Relaxed surfaces of BaPd5 (P6/mmm)

Miller indices refer to the conventional cell with roughly a = 5.6 Å, c = 4.3 Å. A slab's termination, or an adsorbate's site, needn't be the most stable one. Unless it was free, the lattice is the bulk crystal's, which may come from another functional.

A (10-10) slab (3 Ba and 15 Pd atoms), relaxed in r2SCAN with the first 6 atoms held:
18
Lattice="4.3537 0 0 0 5.5465 0 0 0 28.6091" pbc="T T F"
Pd 2.177 0 12.703
Ba 0 2.773 12.703
Pd 0 0 14.305
Pd 2.177 1.387 15.105
Pd 2.177 4.16 15.105
Pd 0 2.773 15.906
Pd 2.177 2.773 7.941
Ba 0 0 8.003
Pd 0 2.773 9.496
Pd 2.177 1.379 10.289
Pd 2.177 4.167 10.289
Pd 0 0 11.132
Ba 0 0 17.476
Pd 2.177 2.773 17.508
Pd 0 2.773 19.293
Pd 2.177 1.369 19.845
Pd 2.177 4.177 19.845
Pd 0 0 20.463

A (10-10) slab (6 Ba and 30 Pd atoms), relaxed in r2SCAN:
36
Lattice="7.0511 0 0 1.6748 6.8494 0 0 0 30.2103" pbc="T T F"
Pd 3.491 0.021 8.079
Ba 8.707 6.841 8.219
Pd 6.376 4.983 9.519
Pd 2.278 1.825 9.628
Pd 6.851 2.51 10.347
Pd 1.811 4.34 10.348
Pd 4.672 0.763 10.369
Pd 4.028 6.043 10.362
Pd 4.33 3.405 10.556
Pd 0.016 0.017 11.34
Ba 6.441 5.074 12.623
Pd 5.612 1.822 12.714
Pd 3.09 5.008 12.706
Ba 2.253 1.756 12.753
Pd 8.651 6.789 14.165
Pd 4.404 3.458 14.507
Pd 4.616 0.856 15.105
Pd 6.859 2.494 15.108
Pd 1.928 4.281 15.105
Pd 4.049 6.068 15.102
Pd 6.503 5.103 15.704
Pd 2.256 1.772 16.046
Pd 7.817 3.554 17.504
Pd 5.296 6.74 17.497
Ba 8.654 6.806 17.457
Ba 4.466 3.487 17.588
Pd 2.165 1.695 18.871
Pd 6.577 5.157 19.654
Pd 4.56 0.949 19.841
Pd 6.879 2.519 19.849
Pd 2.045 4.221 19.863
Pd 4.057 6.051 19.863
Pd 8.629 6.737 20.583
Pd 4.531 3.578 20.691
Ba 2.201 1.721 21.991
Pd 5.741 1.691 22.131

A (11-21) slab (10 Ba and 50 Pd atoms), relaxed in r2SCAN:
60
Lattice="7.0511 0 0 -1.0134 14.0658 0 0 0 27.4952" pbc="T T F"
Pd -0.862 13.937 8.155
Ba 4.829 2.053 8.866
Ba 4.372 9.068 8.954
Pd 1.216 2.079 9.142
Pd 4.535 5.61 9.12
Pd 0.789 9.111 9.122
Pd 4.079 12.694 9.146
Pd -0.057 4.531 9.219
Pd 2.007 6.724 9.197
Pd -0.53 11.524 9.187
Pd 1.562 13.801 9.213
Pd 2.417 4.283 10.23
Pd 1.944 11.344 10.204
Pd 2.744 1.853 11.346
Pd 4.871 4.159 11.336
Pd 2.24 8.914 11.348
Pd 3.512 6.547 11.427
Pd -0.232 10.081 11.423
Pd 4.384 11.194 11.352
Pd 0.259 3.048 11.453
Ba -0.013 6.578 11.466
Ba -0.523 13.604 11.494
Pd 3.023 13.578 11.452
Pd 5.128 1.79 12.588
Pd 4.628 8.815 12.569
Ba 2.688 4.06 13.748
Pd 6.214 4.06 13.748
Pd 4.85 6.374 13.729
Pd 2.443 7.577 13.741
Pd 0.02 8.758 13.728
Ba 2.181 11.093 13.748
Pd 5.707 11.093 13.748
Pd 2.933 0.543 13.754
Pd 0.526 1.746 13.766
Pd 4.343 13.427 13.767
Pd 0.248 6.33 14.907
Pd -0.265 13.371 14.926
Ba 5.39 1.542 16.029
Pd 5.117 5.071 16.042
Pd 1.34 8.608 16.043
Ba 4.886 8.582 16.001
Pd 1.864 1.573 16.068
Pd 2.633 6.267 16.149
Pd -0.021 10.992 16.143
Pd 4.595 12.105 16.072
Pd 2.123 13.272 16.147
Pd 0.505 3.961 16.159
Pd 2.96 3.837 17.265
Pd 2.419 10.842 17.292
Pd 3.37 1.396 18.298
Pd 5.433 3.589 18.276
Pd 2.801 8.385 18.283
Pd 0.284 9.491 18.349
Pd 4.893 10.662 18.309
Pd 0.842 2.509 18.375
Pd 4.16 6.041 18.354
Pd 3.574 13.074 18.373
Ba -0.009 13.117 18.541
Ba 0.548 6.066 18.629
Pd 5.225 8.248 19.34

A (11-20) slab (5 Ba and 25 Pd atoms), relaxed in r2SCAN:
30
Lattice="4.3537 0 0 0 9.6069 0 0 0 29.6663" pbc="T T F"
Pd 2.177 7.106 8.069
Ba 0 9.509 9.218
Pd 0 6.258 9.306
Pd 0 3.265 9.491
Pd 2.177 4.764 9.473
Pd 2.177 2.36 10.629
Pd 2.177 7.231 10.719
Pd 2.177 0.031 11.999
Pd 0 1.606 11.965
Ba 0 4.856 12.124
Pd 0 8.09 12.085
Pd 2.177 2.412 13.426
Pd 2.177 7.264 13.453
Ba 0 0.069 14.833
Pd 0 3.219 14.833
Pd 2.177 4.834 14.833
Pd 0 6.48 14.833
Pd 2.177 2.412 16.241
Pd 2.177 7.264 16.213
Ba 0 4.856 17.543
Pd 0 8.09 17.581
Pd 2.177 0.031 17.667
Pd 0 1.606 17.701
Pd 2.177 7.231 18.947
Pd 2.177 2.36 19.037
Pd 0 3.265 20.175
Pd 2.177 4.764 20.193
Pd 0 6.258 20.36
Ba 0 9.509 20.448
Pd 2.177 7.106 21.597

A (20-21) slab (10 Ba and 50 Pd atoms), relaxed in r2SCAN:
60
Lattice="10.3239 0 0 -2.9799 10.6853 0 0 0 26.3148" pbc="T T F"
Ba 7.181 10.644 8.045
Pd 2.066 9.231 8.814
Pd 3.532 3.854 8.85
Pd 0.985 3.052 8.991
Pd 6.116 3.107 9.028
Pd 5.334 5.852 9.043
Pd -0.542 8.587 8.993
Pd 6.91 0.501 9.053
Pd 4.664 8.477 9.065
Pd 8.673 2.482 9.404
Pd 7.211 7.712 9.408
Ba 2.035 6.336 9.751
Ba 3.71 1.032 9.981
Pd 7.464 4.96 10.344
Pd 5.828 10.263 10.717
Pd 0.3 1.53 11.077
Pd -0.424 4.194 11.061
Pd -1.179 6.874 11.058
Pd -1.94 9.532 11.072
Pd 4.835 4.235 11.168
Pd 3.274 9.539 11.154
Pd 2.191 3.517 11.354
Pd 0.683 8.811 11.379
Ba 7.339 2.113 12.144
Ba 5.842 7.325 12.138
Pd 0.731 5.968 12.666
Pd 2.178 0.596 12.763
Pd 4.016 2.563 13.148
Pd 3.273 5.231 13.157
Pd 8.435 5.231 13.157
Pd 2.531 7.9 13.166
Pd 1.783 10.574 13.157
Pd 6.945 10.574 13.157
Pd 5.815 4.495 13.649
Pd 4.368 9.867 13.551
Ba 0.704 3.138 14.177
Ba -0.793 8.35 14.171
Pd 5.864 1.651 14.936
Pd 4.355 6.945 14.961
Pd 1.711 6.228 15.147
Pd 3.273 0.924 15.161
Pd 8.486 0.931 15.243
Pd 6.246 8.933 15.237
Pd 7.725 3.589 15.257
Pd 6.97 6.269 15.254
Pd 0.718 0.2 15.597
Pd -0.918 5.503 15.971
Ba 2.836 9.431 16.334
Ba 4.511 4.127 16.564
Pd -0.665 2.751 16.906
Pd -2.127 7.981 16.911
Pd 1.882 1.986 17.25
Pd 7.089 1.876 17.321
Pd 1.212 4.611 17.272
Pd 0.43 7.356 17.286
Pd 5.562 7.41 17.324
Pd -0.364 9.961 17.262
Pd 4.48 1.232 17.5
Pd 3.014 6.609 17.464
Ba 6.709 10.504 18.27

A (30-31) slab (14 Ba and 70 Pd atoms), relaxed in r2SCAN:
84
Lattice="11.093 0 0 2.7733 13.9164 0 0 0 26.3192" pbc="T T F"
Pd 2.771 1.887 8.069
Ba 5.537 3.812 8.703
Ba 11.102 3.813 8.703
Pd 4.188 10.94 8.785
Pd 6.907 10.94 8.781
Pd 9.74 10.921 8.777
Pd 12.446 10.923 8.78
Pd 2.779 8.655 8.918
Pd 8.314 8.651 8.902
Pd 5.547 13.235 8.883
Pd 11.093 13.219 8.955
Pd 8.323 6.036 9.377
Pd 2.772 6.054 9.397
Pd 2.75 12.935 9.744
Pd 8.344 12.934 9.744
Ba 5.547 8.215 10.042
Ba 11.092 8.208 10.04
Pd 2.773 3.497 10.147
Pd 6.961 1.201 10.234
Pd 9.679 1.202 10.235
Pd 8.319 3.468 10.2
Pd 1.368 1.189 10.254
Pd 4.179 1.189 10.252
Pd 2.772 10.342 11.027
Pd 8.32 10.342 11.021
Pd 1.381 5.275 11.603
Pd 4.163 5.273 11.604
Pd 6.927 5.293 11.591
Pd 9.713 5.293 11.592
Pd 2.771 7.638 11.592
Pd 8.321 7.646 11.563
Ba 11.093 12.228 11.749
Ba 5.547 12.26 11.721
Pd 5.568 2.943 11.754
Pd 11.07 2.943 11.755
Pd 5.558 0.263 12.399
Pd 11.081 0.264 12.399
Pd 5.537 7.101 12.972
Pd 11.101 7.105 12.976
Ba 2.773 2.428 13.16
Ba 8.32 2.428 13.16
Pd 4.16 9.386 13.16
Pd 6.93 9.383 13.152
Pd 9.706 9.386 13.16
Pd 12.482 9.39 13.167
Pd 2.783 11.671 13.347
Pd 8.312 11.668 13.343
Pd 5.558 4.593 13.92
Pd 11.081 4.594 13.92
Pd 5.569 1.914 14.564
Pd 11.071 1.914 14.565
Ba 2.773 6.513 14.598
Ba 8.32 6.545 14.57
Pd 5.548 11.135 14.728
Pd 4.157 13.5 14.715
Pd 6.938 13.498 14.716
Pd 9.699 13.479 14.727
Pd 12.486 13.48 14.728
Pd 11.092 11.127 14.756
Pd 5.547 8.431 15.292
Pd 11.092 8.43 15.298
Pd 8.32 1.388 16.119
Pd 1.367 3.667 16.067
Pd 4.179 3.667 16.065
Pd 6.961 3.655 16.085
Pd 9.679 3.655 16.085
Pd 2.773 1.36 16.173
Ba 2.772 10.558 16.277
Ba 8.321 10.565 16.279
Pd 5.57 5.838 16.575
Pd 11.069 5.838 16.576
Pd 5.548 12.719 16.922
Pd 11.09 12.737 16.943
Pd 2.772 5.538 17.436
Pd 8.32 5.554 17.364
Pd 5.541 10.118 17.401
Pd 11.099 10.122 17.417
Pd 4.132 7.833 17.534
Pd 12.506 7.833 17.538
Pd 6.967 7.85 17.539
Pd 9.673 7.851 17.543
Ba 5.538 1.043 17.617
Ba 11.103 1.044 17.617
Pd 2.776 2.969 18.251

A (21-30) slab (12 Ba and 60 Pd atoms), relaxed in r2SCAN with the first 28 atoms held:
72
Lattice="8.7074 0 0 0 14.6747 0 0 0 26.6932" pbc="T T F"
Ba 0 1.048 11.531
Ba 4.354 1.048 11.531
Pd 2.177 8.386 11.531
Pd 6.531 8.386 11.531
Pd 0 12.578 12.136
Pd 4.354 12.578 12.136
Pd 2.177 3.669 12.439
Pd 6.531 3.669 12.439
Pd 2.177 11.006 12.439
Pd 6.531 11.006 12.439
Pd 0 9.434 12.741
Pd 4.354 9.434 12.741
Ba 0 6.289 13.347
Ba 4.354 6.289 13.347
Pd 2.177 13.627 13.347
Pd 6.531 13.627 13.347
Pd 0 3.145 13.952
Pd 4.354 3.145 13.952
Pd 2.177 1.572 14.254
Pd 6.531 1.572 14.254
Pd 2.177 8.91 14.254
Pd 6.531 8.91 14.254
Pd 0 0 14.557
Pd 4.354 0 14.557
Pd 2.177 4.193 15.162
Pd 6.531 4.193 15.162
Ba 0 11.53 15.162
Ba 4.354 11.53 15.162
Ba 8.693 5.206 8.067
Pd 2.179 12.695 8.079
Pd 8.699 2.008 8.652
Pd 4.362 2.125 8.715
Pd 2.202 0.594 8.943
Pd 2.185 7.887 8.9
Pd 6.521 7.882 8.903
Pd 6.504 0.573 8.997
Pd 8.683 13.771 9.139
Pd 4.376 13.738 9.162
Ba 0.035 10.508 9.649
Pd 2.139 3.143 9.727
Pd 6.569 3.148 9.739
Ba 4.311 10.465 9.676
Pd 4.354 7.231 10.314
Pd 8.706 7.36 10.324
Pd 6.554 5.746 10.61
Pd 2.151 5.751 10.607
Pd 6.534 13.072 10.608
Pd 4.349 4.216 10.742
Pd 2.174 13.12 10.684
Pd 0.004 4.156 10.961
Pd 4.357 8.423 15.732
Pd 8.703 8.363 15.951
Pd 6.527 14.133 16.01
Pd 2.2 6.833 16.084
Pd 6.505 6.827 16.087
Pd 2.18 14.181 16.085
Pd 4.352 5.218 16.369
Pd 0 5.348 16.38
Ba 4.388 2.07 17.044
Ba 8.665 2.113 17.017
Pd 2.216 9.431 16.954
Pd 6.493 9.435 16.966
Pd 0.022 13.515 17.531
Pd 4.329 13.482 17.554
Pd 2.15 12.005 17.696
Pd 2.167 4.696 17.79
Pd 6.538 4.691 17.793
Pd 6.556 11.985 17.75
Pd 0.008 10.453 17.978
Pd 4.345 10.57 18.042
Ba 4.339 7.372 18.626
Pd 6.532 14.558 18.614

A (21-31) slab (14 Ba and 70 Pd atoms), relaxed in r2SCAN:
84
Lattice="10.3239 0 0 -4.3642 13.41 0 0 0 27.5297" pbc="T T F"
Pd 6.257 11.149 8.046
Pd 6.504 6.209 8.431
Pd 4.286 12.864 8.432
Ba 4.935 3.437 8.645
Ba 2.857 10.097 8.658
Pd 6.138 0.147 8.8
Pd 3.948 6.827 8.8
Pd 0.949 0.213 8.905
Pd -1.238 6.87 8.916
Pd 3.532 0.642 9.443
Pd 1.346 7.32 9.425
Pd 1.749 2.652 9.638
Pd -0.429 9.332 9.648
Pd -2.092 11.444 9.792
Pd 0.025 4.754 9.914
Ba 8.858 1.911 10.267
Ba 6.668 8.634 10.3
Pd 2.591 5.151 10.444
Pd 0.429 11.855 10.421
Pd 7.749 5.135 10.458
Pd 5.588 11.868 10.525
Pd 5.174 5.748 10.938
Pd 2.997 12.476 10.951
Pd 5.5 0.997 11.257
Pd 3.313 7.701 11.26
Pd 3.675 2.925 11.491
Pd 1.488 9.64 11.499
Pd 6.244 3.523 12.048
Ba 2.163 0.174 12.149
Pd 1.099 3.537 12.116
Ba -0.014 6.913 12.149
Pd 4.054 10.234 12.077
Pd -1.098 10.277 12.105
Pd 8.847 4.079 12.614
Pd 6.649 10.783 12.68
Pd 6.987 6.048 12.922
Pd 4.811 12.761 12.944
Pd 7.369 1.333 13.142
Pd 5.183 8.028 13.155
Pd -0.399 1.898 13.765
Pd 4.763 1.898 13.765
Ba 3.676 5.247 13.772
Pd -2.581 8.603 13.765
Pd 2.581 8.603 13.765
Ba 1.486 11.959 13.758
Pd 2.157 2.463 14.387
Pd -0.021 9.178 14.374
Pd 0.351 4.444 14.585
Pd -1.825 11.157 14.607
Pd -1.487 6.423 14.85
Pd -3.685 13.127 14.916
Pd 8.427 0.258 15.414
Ba 7.363 3.621 15.381
Pd 6.26 6.929 15.425
Ba 5.176 10.293 15.38
Pd 3.282 0.273 15.481
Pd 1.108 6.972 15.453
Pd 5.851 0.87 16.039
Pd 3.674 7.565 16.03
Pd 4.026 2.799 16.272
Pd 1.849 9.505 16.27
Pd 2.165 4.73 16.578
Pd -0.012 11.458 16.591
Pd -0.426 5.337 17.005
Pd 4.733 5.351 17.108
Pd -2.587 12.071 17.071
Pd 2.571 12.055 17.086
Ba -1.506 8.572 17.23
Ba 0.668 1.885 17.263
Pd 5.137 12.452 17.616
Pd 7.254 5.762 17.738
Pd 7.777 1.143 17.892
Pd 5.591 7.874 17.882
Pd 5.994 3.154 18.086
Pd 3.816 9.885 18.105
Pd 8.577 3.583 18.625
Pd 6.4 10.336 18.614
Pd 3.388 3.649 18.73
Pd 1.214 10.379 18.73
Ba 4.591 0.359 18.885
Ba 2.305 7.109 18.871
Pd 0.876 4.342 19.097
Pd -1.342 10.997 19.099
Pd -1.095 6.057 19.484

A (21-32) slab (16 Ba and 80 Pd atoms), relaxed in r2SCAN:
96
Lattice="7.0511 0 0 3.3496 23.5971 0 0 0 26.9541" pbc="T T F"
Pd 0.884 1.94 7.996
Ba 4.237 2.098 8.084
Pd 8.308 16.495 8.29
Pd 6.747 4.238 8.623
Pd 5.817 17.41 8.572
Pd 4.22 5.339 8.723
Pd 10.206 23.149 8.729
Pd 8.57 11.088 8.804
Pd 3.308 18.275 8.848
Pd 1.77 6.384 9.102
Ba 3.933 8.863 9.11
Ba 5.536 20.76 9.106
Pd 9.176 20.721 9.255
Pd 7.541 8.765 9.452
Pd 7.799 22.954 9.833
Pd 1.971 0.55 9.997
Pd 6.194 11.047 9.966
Pd 3.645 12.056 10.012
Pd 7.919 18.368 10.026
Pd 6.329 6.428 10.093
Pd 6.517 1.74 10.231
Ba 3.441 15.513 10.194
Pd 8.213 13.252 10.271
Pd 6.959 15.722 10.506
Pd 5.205 4.017 10.846
Ba 1.678 3.988 10.909
Pd 5.443 17.962 11.078
Pd 3.852 6.393 11.154
Pd 5.75 13.294 11.307
Pd 3.106 19.248 11.319
Pd 4.12 1.537 11.414
Pd 7.756 20.511 11.541
Pd 1.398 7.421 11.603
Pd 5.951 8.602 11.616
Pd 6.324 22.689 12.045
Ba 9.927 22.733 12.075
Ba 8.266 10.777 12.246
Pd 4.666 10.866 12.206
Pd 3.265 13.25 12.365
Pd 1.695 1.393 12.614
Pd 5.305 20.195 12.649
Pd 7.901 14.358 12.709
Pd 5.445 15.544 12.749
Pd 6.302 2.518 12.843
Pd 3.616 8.404 12.919
Pd 3.868 3.618 13.139
Ba 7.75 17.72 13.333
Pd 4.123 17.784 13.39
Pd 2.576 5.944 13.564
Ba 6 6.008 13.621
Pd 9.882 20.109 13.815
Pd 3.083 15.323 14.035
Pd 7.449 21.209 14.112
Pd 1.254 8.183 14.205
Pd 5.849 9.369 14.245
Pd 1.394 3.532 14.305
Pd 5.004 22.334 14.34
Pd 3.434 10.477 14.589
Pd 2.033 12.861 14.748
Ba 5.485 12.95 14.708
Pd 0.375 1.038 14.909
Ba 3.823 0.994 14.879
Pd 7.799 15.125 15.338
Pd 5.994 3.216 15.413
Pd 5.301 16.306 15.351
Pd 9.63 22.191 15.54
Pd 3.593 4.479 15.636
Pd 8 10.433 15.647
Pd 2.847 17.334 15.8
Pd 1.256 5.765 15.876
Ba 5.021 19.739 16.045
Pd 8.545 19.71 16.108
Pd 6.791 8.005 16.448
Pd 5.537 10.475 16.683
Pd 7.233 21.987 16.723
Ba 3.259 8.214 16.761
Pd 5.831 5.359 16.928
Pd 3.054 11.671 16.942
Pd 7.421 17.299 16.861
Pd 7.556 12.68 16.989
Pd 4.728 23.177 16.957
Pd 5.952 0.773 17.121
Pd 6.209 14.962 17.502
Pd 4.574 3.006 17.699
Ba 1.164 2.967 17.848
Ba 2.766 14.864 17.844
Pd 4.929 17.343 17.852
Pd 3.391 5.452 18.106
Pd 3.544 0.578 18.225
Pd 5.181 12.64 18.15
Pd 9.53 18.388 18.231
Pd 7.004 19.489 18.331
Pd 7.933 6.317 18.383
Pd 5.443 7.233 18.664
Ba 9.514 21.629 18.87
Pd 5.815 21.788 18.958
